Relaxed structures: amorphous Hf83Lu17 oxynitride with 50% N

A learned potential made each cell by melting and quenching, and DFT then relaxed it at 0 K.

A cell of the glass, with its volume free (Hf33Lu7N31O30), relaxed in r2SCAN+rVV10:
101
Lattice="10.8905 0 0 0 10.8905 0 0 0 10.8905" pbc="T T T"
N 8.891 3.058 0.019
O 7.431 0.386 0.311
O 1.456 1.571 0.318
Hf 0.373 10.653 0.423
O 3.279 3.79 0.69
N 5.614 2.334 0.821
Hf 2.225 5.661 0.77
Hf 8.548 5.184 0.948
N 9.704 9.261 0.867
Hf 10.654 2.731 1.045
O 7.174 6.855 1.34
N 1.48 7.611 1.349
Hf 5.236 4.338 1.363
Lu 3.415 1.74 1.517
Hf 7.546 2.134 1.543
N 4.085 6.431 1.498
O 9.919 6.559 1.474
Hf 3.18 8.633 1.656
N 10.217 0.908 1.961
O 1.855 10.378 2.138
N 7.159 4.073 2.25
N 9.962 4.045 2.371
O 1.549 5.323 2.63
Hf 8.772 10.106 2.583
O 6.746 9.402 2.717
O 1.611 2.435 2.996
Lu 0.065 7.265 3.083
N 7.503 1.031 3.285
N 4.304 1.085 3.386
N 4.6 4.016 3.418
Lu 7.054 7.342 3.358
Hf 0.757 0.56 3.478
O 4.037 9.044 3.477
Lu 3.388 5.814 3.749
Hf 0.453 4.042 3.847
N 9.003 8.289 3.784
Hf 5.7 10.665 3.906
Hf 6.542 3.887 4.161
N 9.968 10.658 4.305
Hf 3.356 2.586 4.417
O 1.972 7.498 4.635
O 10.572 5.743 4.787
O 4.935 7.004 4.786
N 7.315 5.606 4.851
Hf 8.591 1.26 5.012
N 2.255 4.326 5.118
O 10.321 2.787 5.219
O 1.734 1.105 5.352
Hf 3.653 8.472 5.524
Hf 9.079 9.185 5.611
N 7.471 2.855 5.699
O 4.637 10.23 5.667
N 7.294 10.72 5.861
Lu 8.893 4.519 6.194
Hf 0.788 6.727 6.179
N 4.079 2.338 6.297
Hf 6.228 6.496 6.349
O 10.814 8.514 6.428
Hf 3.175 0.442 6.747
N 7.681 8.013 6.68
O 10.144 0.38 6.942
Lu 6.107 1.665 6.918
Hf 0.401 2.08 6.987
Hf 3.142 4.249 6.991
O 5.057 4.963 6.966
O 2.518 6.291 7.103
O 4.917 8.016 7.177
N 2.479 9.317 7.308
O 10.241 5.939 7.424
Hf 6.379 9.498 7.57
O 7.407 5.421 7.784
N 9.716 3.166 7.96
N 1.439 3.657 8.01
N 4.862 0.078 8.244
Hf 0.378 9.94 8.152
N 1.843 0.964 8.294
Hf 8.525 7.118 8.507
O 7.489 0.1 8.647
Lu 3.022 7.48 8.769
N 6.641 2.568 8.87
O 3.978 3.585 8.922
Hf 5.826 4.488 8.862
Hf 10.711 4.68 9.023
N 9.865 8.582 8.976
Hf 8.723 1.923 9.179
O 4.668 6.293 9.407
N 7.036 8.318 9.446
Hf 3.22 10.306 9.478
Hf 2.326 2.684 9.644
N 10.074 0.392 9.725
O 1.397 6.361 9.799
Hf 5.829 1.081 10.017
N 9.383 5.959 10.007
N 1.421 9.37 9.988
Hf 8.526 9.813 10.084
O 3.753 1.096 10.399
O 0.903 4.003 10.669
O 6.452 5.099 10.693
Hf 10.75 7.593 10.745
N 4.224 8.904 10.729
Hf 5.715 7.312 10.8

A cell of the glass, with its volume free (Hf34Lu7N31O32), relaxed in r2SCAN+rVV10:
104
Lattice="11.0288 0 0 0 11.0288 0 0 0 11.0288" pbc="T T T"
Lu 0.341 9.754 0.202
N 4.181 8.219 0.264
Hf 7.789 9.752 0.425
N 8.049 2.305 0.649
Hf 8.892 4.208 0.571
Hf 6.121 1.334 0.749
O 1.468 7.93 0.804
O 10.753 3.042 0.854
N 10.085 6.03 0.941
N 9.633 10.957 0.943
Hf 4.084 4.056 0.959
N 2.134 5.21 0.959
Hf 5.768 7.161 1.044
O 4.331 0.211 1.289
O 1.798 10.753 1.374
N 2.65 2.582 1.559
N 7.84 8.042 1.729
Lu 3.265 9.303 1.906
O 7.888 5.015 2.04
Hf 0.692 6.443 1.997
N 7.061 10.934 1.993
N 5.268 2.612 2.23
N 5.199 5.449 2.283
Hf 8.862 0.856 2.667
Hf 0.98 3.015 2.681
O 5.236 8.221 2.822
Hf 3.707 1.283 2.905
Hf 6.502 3.945 3.077
Hf 8.698 6.678 3.141
O 2.537 7.684 3.41
N 0.115 4.668 3.536
Hf 7.086 9.486 3.513
O 10.553 1.87 3.66
Hf 4.312 6.573 3.744
N 10.62 7.338 3.663
O 7.857 2.403 3.795
O 3.45 10.423 3.901
O 2.938 5.025 3.997
N 8.895 10.455 4.032
N 2.155 2.121 4.226
O 8.143 5.089 4.531
O 0.581 10.015 4.499
N 7.915 7.92 4.691
O 4.694 1.51 4.799
Hf 9.869 8.86 4.887
N 5.686 3.694 5.002
Hf 9.768 3.786 4.958
Hf 2.256 8.976 4.994
Hf 1.093 5.834 5.065
Hf 0.755 0.872 5.232
Hf 3.544 3.382 5.212
N 6.291 10.349 5.241
Hf 6.735 1.957 5.472
N 5.417 6.6 5.451
O 4.119 8.725 5.845
Hf 4.435 10.847 5.903
Hf 6.688 5.187 6.058
O 0.027 2.576 6.154
N 1.708 7.461 6.219
N 10.718 5.131 6.337
O 2.326 10.768 6.345
O 2.595 4.904 6.364
Hf 6.36 8.479 6.357
N 8.262 3.072 6.523
O 10.201 8.423 6.807
O 3.092 2.46 6.945
N 10.815 0.224 7.146
Lu 3.728 6.706 7.073
O 5.847 1.609 7.38
O 7.599 6.253 7.474
Hf 9.666 1.959 7.632
Lu 1.338 3.752 7.625
O 7.741 9.463 7.61
O 5.292 4.837 7.722
O 5.213 10.073 7.661
Lu 9.304 5.097 8.117
Hf 0.763 7.385 8.093
O 5.427 7.648 8.106
Hf 9.7 9.74 8.236
Hf 1.532 10.857 8.324
Hf 6.834 0.113 8.401
Lu 4.444 3.02 8.557
O 2.959 7.83 8.814
N 8.77 0.643 8.974
O 9.981 6.916 8.956
N 0.645 9.23 8.978
N 10.376 3.231 9.079
N 1.431 5.656 9.152
Hf 6.283 6.067 9.215
O 3.287 10.661 9.393
Hf 4.706 9.119 9.505
N 2.403 2.985 9.551
N 8.03 5.203 10.045
O 0.673 0.668 10.063
O 9.352 9.063 10.245
N 6.836 7.76 10.341
N 6.228 10.66 10.252
Hf 1.077 4.09 10.507
O 4.87 2.502 10.599
N 4.699 5.598 10.551
Hf 2.827 6.703 10.571
Hf 8.867 7.09 10.633
Hf 9.777 1.475 10.669
Lu 2.749 1.129 10.943

A cell of the glass, with its volume free (Hf34Lu7N31O32), relaxed in r2SCAN+rVV10:
104
Lattice="11.0931 0 0 0 11.0931 0 0 0 11.0931" pbc="T T T"
Hf 8.997 10.215 0.012
Hf 8.948 2.566 0.179
N 3.958 1.106 0.279
N 1.091 2.534 0.444
Hf 5.913 4.862 0.41
O 1.24 7.468 0.4
Hf 10.802 6.137 0.515
N 7.064 3.046 0.932
O 7.158 8.59 0.937
O 7.974 0.551 1.043
Hf 5.947 1.274 1.01
N 3.061 9.332 1.082
N 4.954 6.684 1.211
N 4.007 4.119 1.534
Hf 2.965 5.918 1.516
Hf 4.988 8.705 1.526
Hf 0.488 9.095 1.756
Hf 3.153 0.106 1.92
N 1.058 0.087 2.015
N 0.921 5.23 2.041
N 9.577 9.777 1.985
O 7.185 5.328 2.076
N 10.099 7.149 2.138
Hf 0.456 3.225 2.2
O 5.51 10.625 2.15
N 9.55 2.5 2.319
Hf 8.362 8.185 2.581
O 4.535 1.728 2.684
Hf 7.722 3.38 2.94
Hf 8.878 0.414 3.064
N 1.653 8.064 3.122
Hf 5.797 6.092 3.339
O 5.719 8.181 3.385
Hf 3.786 3.46 3.47
N 3.706 5.675 3.636
N 7.158 1.444 3.682
Hf 0.443 6.542 3.674
N 1.684 2.767 3.848
O 5.832 3.969 3.898
N 3.309 10.692 3.988
O 8.264 9.523 4.143
Hf 5.304 0.351 4.161
O 7.814 6.804 4.165
Lu 1.252 0.609 4.393
Hf 2.639 8.889 4.681
N 10.077 0.496 4.83
O 10.9 4.848 4.793
N 8.33 3.746 5.025
N 10.294 7.465 5.249
O 4.659 2.015 5.261
Hf 9.032 5.729 5.391
O 5.816 6.137 5.54
O 1.898 6.886 5.486
Lu 6.57 8.358 5.476
Hf 3.748 5.977 5.638
Hf 9.925 9.494 5.562
Hf 6.435 2.991 5.691
N 1.073 9.685 5.75
O 5.954 10.406 5.736
Hf 1.048 3.519 5.768
O 4.185 8.114 5.798
Hf 9.24 2.102 5.938
N 2.873 4.211 6.195
N 1.828 1.477 6.515
O 8.281 9.31 6.719
N 7.598 1.645 6.971
Hf 0.694 7.44 7.005
Hf 3.609 2.45 7.106
O 10.485 3.138 7.066
N 8.455 6.004 7.328
N 5.728 3.836 7.359
O 3.617 10.226 7.453
Hf 1.742 10.735 7.459
Lu 6.915 10.743 7.635
O 0.518 5.529 7.678
O 10.538 8.943 7.651
Hf 6.337 5.83 7.808
O 4.23 6.203 7.774
N 6.302 8.002 7.87
Hf 4.18 8.302 7.894
O 5.024 1.249 7.99
Hf 8.869 7.951 8.307
N 2.149 7.871 8.416
Lu 2.482 5.298 8.598
Lu 9.755 4.711 8.708
O 2.794 3.18 8.762
Hf 6.458 2.561 8.885
O 8.329 3.149 9.371
N 8.023 9.304 9.55
N 1.937 10.85 9.547
Lu 4.257 0.021 9.592
O 9.957 6.771 9.675
N 6.638 5.996 9.858
O 6.401 0.757 10.022
N 4.509 8.87 9.969
O 5.22 3.508 10.138
Hf 6.41 8.02 10.072
Hf 2.168 8.837 10.286
O 9.898 0.877 10.469
O 2.56 5.326 10.671
Lu 3.116 3.099 10.892
O 0.007 9.627 10.887
Hf 0.747 0.636 11.018
O 9.989 4.339 11.023

A cell of the glass, with its volume free (Hf33Lu7N31O30), relaxed in r2SCAN+rVV10:
101
Lattice="11.0553 0 0 0 11.0553 0 0 0 11.0553" pbc="T T T"
O 3.7 0.013 0.043
N 4.77 2.659 0.02
Hf 3.426 4.096 0.282
O 0.964 8.012 0.304
N 6.412 9.899 0.387
N 10.119 2.753 0.541
Hf 0.569 1.25 0.584
Hf 8.088 6.595 0.823
Hf 5.218 8.217 0.844
N 9.101 8.417 0.791
O 1.478 10.362 1.006
O 4.163 6.159 1.137
O 10.075 0.036 1.22
N 7.382 1.521 1.227
N 1.279 5.043 1.566
Hf 2.256 6.841 1.584
Hf 10.909 9.207 1.631
Lu 8.043 10.389 1.821
O 7.496 4.837 1.933
O 1.858 1.655 1.997
Hf 3.169 0.096 2.078
N 3.83 9.151 2.098
O 4.187 3.893 2.192
N 6.624 7.469 2.317
Hf 7.914 3.044 2.618
Lu 5.385 5.588 2.839
N 1.165 8.057 2.929
O 4.739 0.973 3.117
Lu 0.517 4.013 3.396
O 10.025 9.483 3.418
O 3.485 6.726 3.518
O 9.584 3.078 3.735
Hf 4.178 2.841 3.795
Hf 2.926 8.728 3.835
N 7.279 10.25 3.885
O 2.194 2.931 4.085
O 2.39 10.713 4.053
N 6.549 2.965 4.225
Hf 6.793 8.182 4.212
Hf 6.322 0.747 4.741
Lu 10.957 7.742 4.669
O 0.163 5.614 4.833
O 10.693 0.745 4.852
O 4.34 4.541 4.919
O 6.31 6.197 4.89
Hf 9.214 10.299 5.054
Hf 1.548 1.276 5.183
N 8.581 8.099 5.237
O 4.865 8.524 5.184
Lu 3.876 6.532 5.635
O 2.013 7.931 5.598
O 3.9 1.985 5.757
Hf 6.928 4.477 5.777
N 8.067 0.89 5.95
Hf 9.676 2.326 5.921
N 0.649 3.015 6.186
N 5.533 11.012 6.446
N 8.866 4.138 6.522
N 10.418 9.498 6.644
Hf 0.336 4.942 6.732
Hf 3.689 3.796 6.817
N 1.893 0.519 7.024
O 2.355 5.398 7.036
Lu 1.616 9.406 7.018
Hf 5.19 9.072 7.184
N 5.64 4.29 7.342
Hf 8.857 7.939 7.273
Hf 3.917 0.816 7.531
O 10.113 1.408 7.736
O 10.351 6.489 7.732
N 4.558 7.172 7.687
Hf 7.211 0.3 7.801
O 7.696 6.243 7.837
N 7.096 9.195 7.968
O 3.666 9.917 8.256
Lu 1.117 2.195 8.422
N 3.392 2.606 8.364
Hf 8.91 4.742 8.626
Hf 10.29 10.632 8.57
O 10.861 4.008 8.694
Hf 5.884 6.177 8.828
N 1.489 8.322 8.822
N 5.72 1.076 8.989
Hf 2.922 6.717 9.028
N 9.598 8.724 9.102
Hf 5.465 3.18 9.242
N 8.493 0.14 9.531
N 7.589 3.486 9.554
O 0.737 0.321 9.732
N 4.345 5.073 9.691
Hf 10.87 7.32 9.786
O 1.428 5.754 9.933
Hf 7.788 9.106 10.063
Hf 2.422 9.501 10.319
N 9.603 5.735 10.516
N 6.768 7.21 10.462
N 3.665 7.981 10.468
Hf 8.511 1.976 10.635
O 1.646 2.927 10.597
Hf 0.168 4.404 10.935
Hf 5.559 0.759 11.026
